Relaxed structures: P63/mmc SrIn2P2(0001) on R-3m RbYS2(0001)

2 cells of SrIn2P2(0001) on 2 of RbYS2(0001), with [11-20] along [11-20]; the film is strained by −1.5% and −1.5% in the plane and +1.0% along its normal. The learned potential PET-MAD placed the film on the substrate, for up to three pairs of terminations. DFT then relaxed up to 6 Å on each side of the interface, with the rest of the substrate held and the rest of the film rigid, and the same atoms of each slab alone.

The interface (12 In, 12 P, 6 Rb, 12 S, 6 Sr and 6 Y atoms), relaxed in r2SCAN+rVV10:
54
Lattice="-2.0237 3.5052 0 -6.0712 -3.5052 0 0 0 64" pbc="T T F"
Rb -4.074 -0.015 6.958
S -6.068 -1.164 9.031
S -2.036 -1.173 9.007
Y -4.071 -2.348 10.507
Y -2.012 1.175 10.464
S -4.036 0.01 11.971
S -0.017 -0.007 11.97
Rb -6.071 -1.168 14.28
Rb -2.024 -1.168 14.28
S -4.047 -2.337 16.611
S -2.024 1.168 16.611
Y -4.047 0 18.088
Y 0 0 18.088
S -6.071 -1.168 19.564
S -2.024 -1.168 19.564
Rb -4.047 -2.337 21.896
Rb -2.024 1.168 21.896
S -6.067 -3.499 24.203
S -4.059 -0.003 24.203
Y -6.093 -1.177 25.708
Y -2.014 -1.159 25.677
S -4.047 -2.332 27.134
S -2.035 1.165 27.14
Rb -4.068 -0.003 29.249
In -3.923 -2.24 32.317
In -2.072 1.167 33.176
P -5.971 -3.421 33.796
P -4.089 0.001 33.96
Sr -2.046 -1.155 35.914
Sr -6.031 -1.118 35.883
P -4.036 -2.302 37.847
P -2.012 1.203 37.847
In -6.059 -3.47 39.002
In -4.035 0.035 39.002
In -6.055 -3.473 41.78
In -4.031 0.032 41.78
P -4.031 -2.305 42.936
P -2.008 1.2 42.936
Sr -6.057 -1.136 44.904
Sr -2.01 -1.136 44.904
P -6.055 -3.474 46.875
P -4.031 0.031 46.875
In -4.032 -2.306 48.032
In -2.008 1.2 48.032
In -4.036 -2.303 50.811
In -2.012 1.202 50.811
P -6.059 -3.471 51.968
P -4.036 0.034 51.968
Sr -6.059 -1.134 53.977
Sr -2.011 -1.134 53.977
P -4.034 -2.302 55.921
P -2.01 1.203 55.921
In -6.058 -3.469 57.15
In -4.034 0.037 57.15

The strained slab of P63/mmc SrIn2P2(0001) alone (12 In, 12 P and 6 Sr atoms), relaxed in r2SCAN+rVV10:
30
Lattice="-2.0237 3.5052 0 -6.0712 -3.5052 0 0 0 38.4" pbc="T T F"
In -3.873 -2.198 6.71
In -2.076 1.177 7.806
P -5.942 -3.391 8.284
P -4.102 0.007 8.469
Sr -2.062 -1.151 10.448
Sr -6.026 -1.103 10.403
P -4.038 -2.292 12.388
P -2.014 1.213 12.388
In -6.061 -3.46 13.544
In -4.037 0.045 13.544
In -6.057 -3.463 16.322
In -4.033 0.043 16.322
P -4.034 -2.295 17.478
P -2.01 1.211 17.478
Sr -6.06 -1.125 19.446
Sr -2.012 -1.125 19.446
P -6.057 -3.464 21.416
P -4.033 0.042 21.416
In -4.034 -2.295 22.573
In -2.01 1.21 22.573
In -4.038 -2.293 25.353
In -2.014 1.213 25.353
P -6.062 -3.461 26.51
P -4.038 0.045 26.51
Sr -6.061 -1.124 28.519
Sr -2.013 -1.124 28.519
P -4.036 -2.292 30.463
P -2.013 1.213 30.463
In -6.06 -3.458 31.692
In -4.037 0.047 31.692
